Relaxed surfaces of NbGa3 (I4/mmm)

Miller indices refer to the conventional cell with roughly a = 3.8 Å, c = 8.7 Å. A slab's termination, or an adsorbate's site, needn't be the most stable one. Unless it was free, the lattice is the bulk crystal's, which may come from another functional.

A (112) slab (21 Ga and 7 Nb atoms), relaxed in r2SCAN:
28
Lattice="5.1187 0 0 0 5.3613 0 0 0 28.4819" pbc="T T F"
Ga 5.016 2.681 7.034
Ga 2.516 1.295 7.338
Ga 2.516 4.067 7.338
Nb 5.03 0 7.491
Ga 3.554 0 9.64
Ga 1.087 1.354 9.624
Ga 1.087 4.007 9.624
Nb 3.679 2.681 9.664
Ga 4.849 1.331 11.938
Ga 2.263 2.681 11.919
Ga 4.849 4.03 11.938
Nb 2.296 0 11.982
Ga 0.907 0 14.241
Ga 3.466 1.345 14.241
Nb 0.907 2.681 14.241
Ga 3.466 4.016 14.241
Nb 4.637 0 16.5
Ga 2.084 1.331 16.544
Ga 2.084 4.03 16.544
Ga 4.67 2.681 16.563
Ga 3.379 0 18.842
Nb 3.254 2.681 18.818
Ga 0.727 1.354 18.858
Ga 0.727 4.007 18.858
Nb 1.903 0 20.991
Ga 4.417 1.295 21.144
Ga 4.417 4.067 21.144
Ga 1.917 2.681 21.448

A (001) slab (12 Ga and 4 Nb atoms), relaxed in r2SCAN with the first 8 atoms held:
16
Lattice="3.791 0 0 0 3.791 0 0 0 30.0422" pbc="T T F"
Ga 1.895 0 11.751
Ga 0 1.895 11.751
Nb 0 0 13.931
Ga 1.895 1.895 13.931
Ga 1.895 0 16.111
Ga 0 1.895 16.111
Ga 0 0 18.292
Nb 1.895 1.895 18.292
Ga 1.895 0 7.303
Ga 0 1.895 7.303
Ga 0 0 9.421
Nb 1.895 1.895 9.602
Ga 1.895 0 20.536
Ga 0 1.895 20.536
Nb 0 0 22.588
Ga 1.895 1.895 23.044

A (110) slab (36 Ga and 12 Nb atoms), relaxed in r2SCAN:
48
Lattice="5.3613 0 0 0 8.7212 0 0 0 30.8638" pbc="T T F"
Ga 1.34 2.18 7.634
Ga 4.021 2.18 7.634
Ga 0 4.474 8.522
Ga 2.681 8.608 8.522
Nb 0 0.123 8.84
Nb 2.681 4.237 8.84
Ga 1.34 6.541 9.733
Ga 4.021 6.541 9.733
Ga 1.34 2.18 10.205
Ga 4.021 2.18 10.205
Nb 2.681 0.009 11.435
Nb 0 4.352 11.435
Ga 2.681 4.463 11.433
Ga 0 8.619 11.433
Ga 1.34 6.541 12.658
Ga 4.021 6.541 12.658
Ga 1.34 2.18 12.799
Ga 4.021 2.18 12.799
Nb 0 0.006 14.11
Ga 0 4.377 14.082
Nb 2.681 4.354 14.11
Ga 2.681 8.705 14.082
Ga 1.34 6.541 15.388
Ga 4.021 6.541 15.388
Ga 1.34 2.18 15.476
Ga 4.021 2.18 15.476
Ga 0 0.017 16.782
Ga 2.681 4.344 16.782
Nb 0 4.367 16.754
Nb 2.681 8.715 16.754
Ga 1.34 6.541 18.065
Ga 4.021 6.541 18.065
Ga 1.34 2.18 18.206
Ga 4.021 2.18 18.206
Ga 2.681 0.102 19.431
Ga 0 4.259 19.431
Nb 2.681 4.369 19.429
Nb 0 8.712 19.429
Ga 1.34 6.541 20.659
Ga 4.021 6.541 20.659
Ga 1.34 2.18 21.131
Ga 4.021 2.18 21.131
Nb 0 4.484 22.024
Nb 2.681 8.598 22.024
Ga 0 0.113 22.342
Ga 2.681 4.247 22.342
Ga 1.34 6.541 23.23
Ga 4.021 6.541 23.23

A (101) slab (24 Ga and 8 Nb atoms), relaxed in r2SCAN:
32
Lattice="5.1187 0 0 -2.311 7.043 0 0 0 28.6869" pbc="T T F"
Ga 1.847 5.357 7.573
Ga 2.741 3.017 8.178
Ga -1.115 6.533 8.23
Nb 3.626 0.557 9.178
Nb -0.05 4.139 9.221
Ga 1.031 1.655 9.605
Ga 2.49 5.103 10.089
Ga 3.616 2.614 10.834
Ga -0.113 6.192 10.863
Ga 4.861 0.165 11.694
Ga 1.107 3.567 11.699
Nb 2.299 1.129 12.636
Nb -1.411 4.641 12.624
Ga 1.151 5.653 13.434
Ga -0.263 2.152 13.47
Ga 2.31 3.167 14.345
Ga -1.403 6.674 14.341
Ga 3.481 0.647 15.217
Ga -0.243 4.188 15.253
Nb 0.919 1.669 16.051
Nb 2.318 5.201 16.062
Ga 3.476 2.633 16.993
Ga -0.2 6.274 16.988
Ga 1.021 3.649 17.824
Ga 4.721 0.184 17.853
Ga 3.536 4.738 18.598
Ga 2.187 1.143 19.082
Nb -0.408 2.241 19.509
Nb 0.957 5.703 19.466
Ga 2.022 3.308 20.457
Ga -1.834 6.824 20.508
Ga -0.94 4.484 21.114
